Relaxed structures from a DFT study of a Si dangling bond (backed by one Ge, one O and one Si) near the interface of SiO2 on Si0.5Ge0.5(001) strained to Si

They can include metastable forms and reference structures, such as a clean host or a free molecule. Learned potentials proposed many of the starting structures, and made any amorphous part.

A reaction's end (Ge44H7O69Si89, charge +1), relaxed in r2SCAN:
209
Lattice="10.8886 0 0 0 10.8886 0 0.5626 0.159 30.5215" pbc="T T T"
O 2.854 8.141 0.127
O 8.361 2.654 0.246
Si 4.35 4.097 0.615
Si 1.68 7.066 0.574
Si 3.958 9.269 0.6
Si 7.53 7.364 0.733
Si 7.265 1.525 0.757
Si 9.394 3.801 0.813
Si 9.178 9.13 0.764
Si 1.206 1.054 1.031
Si 2.788 5.38 1.86
Ge 5.638 8.205 1.932
Ge 5.705 2.785 2.034
Si 8.298 5.507 1.997
Ge 0.151 8.213 1.977
Si 2.91 10.809 2.069
Si 8.264 10.818 2.126
Ge 0.044 2.687 2.223
Ge 4.204 6.749 3.297
Ge 4.246 1.399 3.408
Si 1.55 4.09 3.421
Ge 9.709 6.783 3.44
Si 6.999 4.16 3.462
Si 1.477 9.528 3.464
Si 6.872 9.538 3.49
Ge 9.586 1.242 3.596
Si 2.884 2.758 4.817
Ge 5.548 5.43 4.838
Si 2.891 8.159 4.758
Si 8.301 8.184 4.804
Si 8.301 2.778 4.866
Ge 0.167 5.394 4.868
Ge 5.545 10.882 4.898
Ge 0.146 10.809 4.953
Ge 1.57 6.812 6.23
Ge 6.969 6.817 6.232
Si 4.157 9.501 6.238
Ge 1.547 1.379 6.251
Ge 6.967 1.392 6.269
Si 4.196 4.082 6.254
Si 9.659 4.063 6.271
Si 9.606 9.475 6.286
Si 8.297 5.405 7.632
Ge 5.578 8.204 7.65
Si 2.84 10.845 7.644
Ge 0.152 2.74 7.683
Ge 5.584 2.769 7.674
Si 2.87 5.419 7.659
Ge 0.149 8.165 7.656
Si 8.294 10.863 7.661
Ge 4.181 1.351 9.03
Ge 9.648 6.761 9.044
Ge 9.635 1.343 9.085
Si 1.545 4.08 9.068
Si 6.985 4.093 9.074
Ge 4.205 6.804 9.077
Si 1.51 9.524 9.062
Si 6.949 9.546 9.065
Si 8.301 8.168 10.405
Si 2.887 2.743 10.457
Si 8.305 2.752 10.486
Ge 5.605 5.415 10.487
Ge 11.033 5.38 10.468
Si 2.855 8.205 10.465
Ge 11.027 10.839 10.494
Ge 5.554 10.889 10.462
Si 9.596 9.477 11.829
Ge 1.563 1.357 11.867
Ge 6.913 1.403 11.887
Si 4.222 4.068 11.879
Si 9.664 4.063 11.897
Ge 1.54 6.778 11.858
Ge 7.009 6.815 11.881
Si 4.171 9.568 11.869
Ge 10.959 8.113 13.22
Ge 5.588 8.244 13.211
Si 8.219 10.803 13.181
Ge 11.071 2.726 13.277
Si 2.911 5.411 13.265
Si 8.344 5.415 13.298
Si 2.868 10.887 13.333
Ge 5.562 2.794 13.386
Ge 9.603 1.244 14.51
Ge 4.272 6.847 14.633
Si 1.461 9.44 14.562
Si 1.595 4.075 14.665
Si 6.917 9.54 14.682
Ge 4.175 1.394 14.834
Si 7.022 4.148 14.754
Ge 9.646 6.776 14.772
Si 10.938 10.72 15.866
Si 8.378 2.657 15.974
Si 2.807 8.166 15.972
Ge 11.132 5.383 16.104
Ge 5.82 5.71 16.13
Si 8.274 8.238 16.086
Si 3.027 2.993 16.229
Ge 5.62 10.886 16.188
O 1.088 0.895 16.555
Si 10.085 3.603 17.256
Si 7.32 1.164 17.43
Si 4.239 4.598 17.369
Si 1.837 6.579 17.401
Si 3.978 9.602 17.366
Si 9.447 9.753 17.38
Si 0.81 1.994 17.717
O 2.304 2.647 17.717
Ge 6.952 7.186 17.776
O 3.074 5.632 17.915
O 8.417 10.927 17.92
H 3.059 10.555 18.049
O 5.023 3.969 18.648
H 9.657 3.99 18.612
O 6.818 2.006 18.734
O 1.125 7.212 18.72
O 10.006 8.96 18.705
Si 5.348 8.559 18.892
O 11.224 1.173 19.029
Si 6.338 3.405 19.393
O 7.56 4.479 19.416
O 9.612 6.409 19.462
Si 10.651 7.666 19.451
Si 8.028 6.029 19.648
O 5.95 9.853 19.73
O 4.771 7.527 20.038
Si 10.944 1.223 20.618
O 5.88 3.114 20.9
O 11.057 8.127 20.947
O 9.355 1.173 20.99
O 0.697 2.601 21.135
O 7.757 6.339 21.234
Si 5.658 10.411 21.229
O 4.67 0.796 21.294
O 0.724 10.77 21.252
O 3.283 2.98 21.506
Si 4.576 7.674 21.644
Si 4.738 2.351 21.744
O 7.059 10.892 21.849
O 1.605 4.97 21.878
Si 10.953 9.434 21.894
Si 1.798 3.349 22.038
O 3.049 7.277 21.996
Si 8.615 0.254 22.114
O 4.95 9.201 22.055
O 9.374 9.713 22.154
O 5.53 6.672 22.472
Si 7.031 6.12 22.67
Si 2.344 6.069 22.805
O 7.017 4.563 23.141
O 5.226 2.539 23.282
O 0.805 9.154 23.295
O 8.756 0.975 23.549
O 1.524 2.828 23.542
O 3.493 5.238 23.594
O 1.36 6.672 23.93
O 7.718 6.987 23.858
Si 6.229 3.514 24.102
H 1.993 3.23 24.279
Si 0.684 8.04 24.452
O 10.043 7.716 24.771
Si 8.101 1.216 24.994
O 7.229 2.578 24.96
Si 3.943 5.131 25.128
O 5.367 4.384 25.169
Si 8.59 7.222 25.194
O 7.192 10.814 25.419
O 2.775 4.224 25.806
O 4.052 6.587 25.809
O 1.379 8.584 25.792
O 9.324 1.427 26.038
O 8.689 5.814 26.013
O 7.983 8.377 26.167
O 5.461 8.825 26.208
H 2.866 10.582 26.292
Si 6.902 9.558 26.405
O 0.771 2.702 26.606
Si 4.563 7.66 26.905
Si 2.185 9.434 26.897
Si 10.176 2.258 27.115
Si 2.043 3.574 27.08
O 9.384 3.629 27.481
Si 8.964 5.2 27.479
O 3.281 8.412 27.557
O 3.114 2.606 27.817
O 5.294 4.127 27.932
O 6.94 10.167 27.919
O 5.413 6.819 28.017
O 1.146 9.992 28.02
O 1.61 4.77 28.075
O 10.178 6.064 28.165
O 5.382 1.436 28.255
O 10.414 1.245 28.375
O 7.61 5.341 28.351
Si 4.56 2.8 28.506
Si 6.021 5.431 28.591
Si 6.173 0.217 28.983
Si 0.568 5.555 29.023
Si 11.121 10.835 29.034
O 1.397 6.729 29.769
H 7.783 7.285 29.827
O 10.053 9.858 29.757
O 5.106 10.197 29.807
O 7.25 0.898 29.973
H 2.313 2.949 30.04
H 1.574 3.044 30.067
O 4.34 3.079 30.107
O 10.861 4.508 30.103
O 1.201 0.486 30.249
O 5.729 5.339 30.195

A reaction's end (Ge44H7O69Si89, charge +1), relaxed in HSE06:
209
Lattice="10.8886 0 0 0 10.8886 0 0.5626 0.159 30.5215" pbc="T T T"
O 2.879 8.156 0.147
O 8.373 2.675 0.26
Si 1.703 7.089 0.592
Si 3.948 9.312 0.64
Si 4.449 4.227 0.714
Si 1.265 1.191 0.827
Si 7.302 1.532 0.766
Si 7.519 7.363 0.778
Si 9.165 9.117 0.767
Si 9.432 3.791 0.856
Si 2.791 5.417 1.903
Si 8.31 5.503 2.013
Ge 0.148 8.221 1.98
Ge 5.63 8.228 1.959
Si 2.825 10.85 2.042
Ge 5.729 2.77 2.061
Si 8.28 10.818 2.136
Ge 0.051 2.632 2.231
Ge 4.217 6.771 3.336
Ge 4.21 1.387 3.391
Si 1.536 4.069 3.413
Ge 9.714 6.79 3.447
Si 7.016 4.166 3.484
Si 1.484 9.539 3.46
Si 6.88 9.551 3.501
Ge 9.589 1.25 3.612
Si 2.884 2.764 4.816
Si 2.874 8.171 4.768
Si 8.306 8.192 4.808
Si 8.299 2.768 4.882
Ge 0.172 5.392 4.865
Ge 5.555 5.429 4.854
Ge 5.535 10.894 4.891
Ge 0.143 10.8 4.956
Ge 1.545 1.379 6.246
Ge 1.568 6.81 6.234
Ge 6.976 6.824 6.238
Si 4.152 9.508 6.236
Ge 6.952 1.395 6.276
Si 4.19 4.083 6.258
Si 9.659 4.064 6.27
Si 9.604 9.477 6.293
Si 8.3 5.405 7.631
Ge 5.574 8.211 7.646
Si 2.837 10.848 7.643
Ge 0.151 2.741 7.68
Ge 5.574 2.772 7.68
Si 2.867 5.419 7.661
Ge 0.144 8.162 7.657
Si 8.286 10.863 7.659
Ge 4.173 1.353 9.033
Ge 9.645 6.761 9.046
Ge 9.629 1.346 9.08
Si 1.543 4.079 9.066
Si 6.984 4.095 9.07
Ge 4.202 6.808 9.074
Si 1.507 9.524 9.057
Si 6.946 9.547 9.065
Si 8.295 8.168 10.401
Si 2.88 2.743 10.456
Si 8.299 2.754 10.481
Ge 5.603 5.417 10.481
Ge 11.031 5.38 10.465
Si 2.849 8.209 10.46
Ge 11.022 10.839 10.485
Ge 5.55 10.89 10.459
Si 9.591 9.478 11.821
Ge 1.557 1.355 11.862
Ge 6.909 1.404 11.885
Si 4.217 4.069 11.87
Si 9.657 4.064 11.889
Ge 1.538 6.78 11.854
Ge 7.004 6.816 11.876
Si 4.162 9.572 11.862
Ge 10.953 8.117 13.214
Ge 5.578 8.245 13.201
Si 8.215 10.799 13.174
Ge 11.062 2.726 13.266
Si 2.91 5.411 13.255
Si 8.337 5.414 13.288
Si 2.861 10.886 13.327
Ge 5.552 2.794 13.378
Ge 9.6 1.243 14.5
Si 1.589 4.073 14.646
Ge 4.264 6.847 14.626
Si 1.457 9.443 14.559
Si 7.015 4.148 14.74
Si 6.907 9.538 14.669
Ge 4.165 1.391 14.828
Ge 9.635 6.778 14.759
Si 10.931 10.718 15.858
Si 8.367 2.656 15.953
Si 2.8 8.165 15.966
Ge 11.128 5.383 16.077
Ge 5.816 5.711 16.118
Si 8.255 8.233 16.073
Si 3.012 2.994 16.214
Ge 5.612 10.88 16.178
O 1.074 0.879 16.573
Si 10.073 3.607 17.224
Si 4.228 4.596 17.35
Si 7.314 1.164 17.412
Si 1.828 6.573 17.385
Si 3.976 9.593 17.362
Si 9.43 9.748 17.356
Si 0.796 2.003 17.705
O 2.286 2.654 17.697
Ge 6.946 7.177 17.773
O 3.067 5.631 17.896
O 8.411 10.927 17.895
H 3.062 10.545 18.048
O 5.019 3.966 18.623
H 9.641 4.009 18.573
O 6.811 2.01 18.712
O 1.106 7.199 18.699
O 9.991 8.945 18.67
Si 5.343 8.549 18.892
O 11.207 1.219 19.035
Si 6.325 3.401 19.375
O 7.548 4.472 19.414
Si 10.639 7.664 19.43
O 9.6 6.41 19.47
Si 8.022 6.018 19.649
O 5.938 9.845 19.727
O 4.781 7.523 20.049
Si 10.93 1.246 20.619
O 5.852 3.107 20.876
O 11.055 8.149 20.914
O 9.344 1.187 20.995
O 0.676 2.614 21.16
O 7.754 6.312 21.238
Si 5.651 10.407 21.22
O 0.713 10.788 21.233
O 4.66 0.787 21.284
O 3.265 2.965 21.519
Si 4.724 2.34 21.729
Si 4.589 7.675 21.651
O 7.053 10.889 21.834
O 1.609 4.971 21.891
Si 10.948 9.448 21.864
O 3.066 7.271 22
Si 8.606 0.253 22.102
Si 1.788 3.351 22.052
O 4.949 9.205 22.057
O 9.371 9.719 22.13
O 5.551 6.694 22.494
Si 7.041 6.111 22.678
Si 2.343 6.078 22.807
O 6.992 4.558 23.155
O 5.223 2.521 23.262
O 0.802 9.168 23.262
O 8.738 0.957 23.545
O 1.514 2.84 23.558
O 3.482 5.25 23.611
O 1.351 6.693 23.916
O 7.761 6.951 23.865
Si 6.211 3.492 24.095
H 1.974 3.254 24.29
Si 0.695 8.071 24.432
O 10.058 7.766 24.783
Si 8.106 1.212 24.991
O 7.21 2.557 24.954
Si 3.936 5.126 25.136
O 5.331 4.33 25.174
Si 8.624 7.221 25.198
O 7.215 10.811 25.452
O 1.421 8.623 25.748
O 2.755 4.243 25.827
O 4.087 6.571 25.823
O 9.343 1.455 26.005
O 8.774 5.823 26.024
O 7.975 8.356 26.167
O 5.464 8.832 26.223
Si 6.913 9.547 26.419
H 2.862 10.608 26.379
O 0.797 2.676 26.665
Si 4.57 7.662 26.909
Si 2.174 9.43 26.917
Si 10.183 2.233 27.127
Si 2.059 3.566 27.104
O 9.403 3.614 27.488
Si 9.034 5.195 27.485
O 3.276 8.395 27.55
O 3.188 2.616 27.8
O 5.406 4.143 27.93
O 6.946 10.145 27.938
O 5.434 6.828 28.019
O 1.099 9.929 28.027
O 1.681 4.716 28.158
O 10.258 6.018 28.185
O 5.446 1.444 28.267
O 7.674 5.387 28.344
O 10.375 1.179 28.35
Si 4.655 2.816 28.397
Si 6.096 5.474 28.587
Si 6.213 0.203 29.011
Si 11.063 10.77 29.044
Si 0.626 5.519 29.078
O 9.97 9.786 29.727
O 1.451 6.711 29.789
O 5.12 10.237 29.843
H 7.779 7.286 29.871
O 7.282 0.91 29.979
O 4.378 3.171 30.058
O 10.931 4.486 30.162
O 5.792 5.356 30.184
O 1.076 0.384 30.289
H 2.359 2.405 30.419
H 3.521 2.719 30.365

A reaction's end (Ge44H7O69Si89, charge +1), relaxed in HSE06:
209
Lattice="10.8886 0 0 0 10.8886 0 0.5626 0.159 30.5215" pbc="T T T"
O 2.853 8.154 0.142
O 8.369 2.662 0.247
Si 4.385 4.129 0.628
Si 1.69 7.071 0.593
Si 3.945 9.294 0.607
Si 7.518 7.371 0.749
Si 7.274 1.534 0.753
Si 9.418 3.785 0.83
Si 9.171 9.127 0.77
Si 1.175 1.111 0.976
Si 2.798 5.388 1.871
Ge 5.623 8.216 1.94
Ge 5.721 2.795 2.042
Si 8.31 5.512 1.985
Ge 0.15 8.222 1.981
Si 2.879 10.848 2.048
Si 8.257 10.82 2.125
Ge 10.887 2.664 2.284
Ge 4.202 6.757 3.31
Ge 4.237 1.412 3.396
Si 1.545 4.086 3.415
Ge 9.707 6.79 3.438
Si 7.016 4.17 3.464
Si 6.866 9.544 3.49
Si 1.481 9.55 3.452
Ge 9.551 1.229 3.632
Si 2.88 2.765 4.815
Ge 5.553 5.434 4.836
Si 2.88 8.173 4.751
Si 8.296 8.19 4.799
Si 8.283 2.78 4.884
Ge 0.164 5.395 4.862
Ge 5.533 10.89 4.89
Ge 0.141 10.802 4.959
Ge 1.541 1.384 6.246
Si 4.191 4.089 6.249
Ge 1.564 6.819 6.222
Ge 6.967 6.824 6.231
Si 4.147 9.507 6.231
Ge 6.944 1.397 6.275
Si 9.654 4.067 6.269
Si 9.597 9.473 6.287
Si 2.865 5.426 7.649
Si 8.293 5.408 7.627
Ge 5.569 8.212 7.642
Si 2.832 10.848 7.638
Ge 0.147 2.745 7.679
Ge 5.566 2.775 7.677
Ge 11.027 8.163 7.652
Si 8.284 10.865 7.653
Ge 4.166 1.355 9.029
Ge 9.64 6.762 9.042
Ge 9.625 1.347 9.077
Si 1.541 4.086 9.059
Si 6.978 4.097 9.066
Ge 4.197 6.81 9.07
Si 1.501 9.526 9.052
Si 6.942 9.55 9.059
Si 8.291 8.171 10.396
Si 2.875 2.748 10.45
Si 8.294 2.756 10.477
Ge 5.598 5.419 10.477
Ge 11.028 5.383 10.461
Si 2.844 8.211 10.455
Ge 11.018 10.841 10.482
Ge 5.546 10.893 10.454
Si 9.586 9.48 11.817
Ge 1.553 1.359 11.857
Ge 6.905 1.407 11.882
Si 4.213 4.071 11.866
Si 9.653 4.067 11.884
Ge 1.533 6.783 11.852
Ge 7 6.819 11.871
Si 4.158 9.574 11.857
Ge 10.948 8.12 13.211
Ge 5.574 8.248 13.197
Si 8.21 10.801 13.17
Ge 11.058 2.728 13.261
Si 2.906 5.413 13.251
Si 8.334 5.417 13.283
Si 2.858 10.889 13.322
Ge 5.548 2.796 13.376
Ge 9.596 1.246 14.495
Si 1.585 4.076 14.642
Ge 4.262 6.849 14.622
Si 1.454 9.446 14.554
Si 7.011 4.152 14.736
Si 6.903 9.54 14.666
Ge 4.162 1.393 14.825
Ge 9.63 6.78 14.757
Si 8.364 2.658 15.947
Si 10.927 10.722 15.855
Si 2.797 8.167 15.96
Ge 11.123 5.384 16.073
Ge 5.814 5.715 16.115
Si 8.248 8.235 16.071
Si 3.008 2.996 16.21
Ge 5.608 10.882 16.176
O 1.068 0.883 16.57
Si 10.068 3.609 17.221
Si 4.226 4.598 17.345
Si 7.311 1.168 17.408
Si 1.825 6.575 17.378
Si 3.971 9.595 17.359
Si 9.426 9.75 17.351
Si 0.792 2.006 17.704
O 2.282 2.658 17.692
Ge 6.939 7.182 17.774
O 3.064 5.633 17.889
O 8.407 10.93 17.89
H 3.053 10.549 18.039
O 5.018 3.97 18.618
H 9.63 4.013 18.567
O 6.812 2.018 18.705
O 1.103 7.203 18.691
O 9.989 8.948 18.665
Si 5.332 8.553 18.894
O 11.207 1.224 19.035
Si 6.322 3.405 19.374
O 7.543 4.479 19.418
Si 10.637 7.667 19.424
O 9.598 6.413 19.461
Si 8.02 6.026 19.649
O 5.924 9.851 19.727
O 4.77 7.525 20.049
Si 10.927 1.248 20.62
O 5.846 3.104 20.871
O 11.056 8.15 20.907
O 9.34 1.186 20.99
O 0.67 2.616 21.163
O 7.758 6.331 21.236
Si 5.643 10.408 21.226
O 0.71 10.789 21.232
O 4.654 0.788 21.297
O 3.26 2.969 21.513
Si 4.718 2.345 21.731
Si 4.583 7.672 21.654
O 7.05 10.888 21.831
O 1.602 4.97 21.904
Si 10.945 9.447 21.86
O 3.062 7.265 22.008
Si 8.603 0.25 22.096
Si 1.785 3.35 22.056
O 4.945 9.201 22.059
O 9.366 9.715 22.117
O 5.55 6.689 22.488
Si 7.043 6.116 22.675
Si 2.34 6.074 22.821
O 7.008 4.557 23.131
O 5.217 2.54 23.262
O 0.794 9.165 23.259
O 8.743 0.949 23.54
O 1.519 2.826 23.559
O 3.476 5.243 23.623
O 1.35 6.697 23.928
O 7.751 6.952 23.871
Si 6.221 3.506 24.085
H 1.999 3.218 24.291
Si 0.685 8.074 24.434
O 10.048 7.766 24.78
O 7.219 2.564 24.934
Si 8.097 1.21 24.981
Si 3.945 5.117 25.145
O 5.365 4.367 25.16
Si 8.612 7.23 25.205
O 7.195 10.814 25.43
O 2.794 4.194 25.831
O 4.06 6.568 25.829
O 1.399 8.64 25.752
O 9.329 1.446 26.005
O 8.763 5.841 26.044
O 7.97 8.375 26.165
O 5.455 8.825 26.211
H 2.869 10.618 26.343
Si 6.894 9.558 26.408
O 0.776 2.692 26.636
Si 4.557 7.661 26.907
Si 2.18 9.45 26.899
Si 10.169 2.248 27.107
Si 2.047 3.563 27.103
O 9.381 3.618 27.48
Si 8.981 5.192 27.502
O 3.268 8.411 27.542
O 3.104 2.611 27.882
O 5.29 4.146 27.929
O 6.923 10.171 27.92
O 5.409 6.833 28.024
O 1.122 9.969 28.021
O 1.625 4.767 28.086
O 10.375 1.207 28.344
O 5.389 1.453 28.26
O 7.603 5.344 28.33
O 10.175 6.01 28.264
Si 4.576 2.817 28.509
Si 6.023 5.447 28.586
Si 6.173 0.228 28.987
Si 11.086 10.814 29.024
Si 0.596 5.512 29.073
O 1.413 6.7 29.803
H 7.783 7.29 29.842
O 10.027 9.835 29.753
O 5.103 10.22 29.817
O 7.249 0.91 29.974
O 4.38 3.106 30.112
O 1.144 0.492 30.233
O 10.985 4.417 30.155
O 5.745 5.358 30.19
H 2.709 2.581 30.4
H 1.949 2.768 30.458
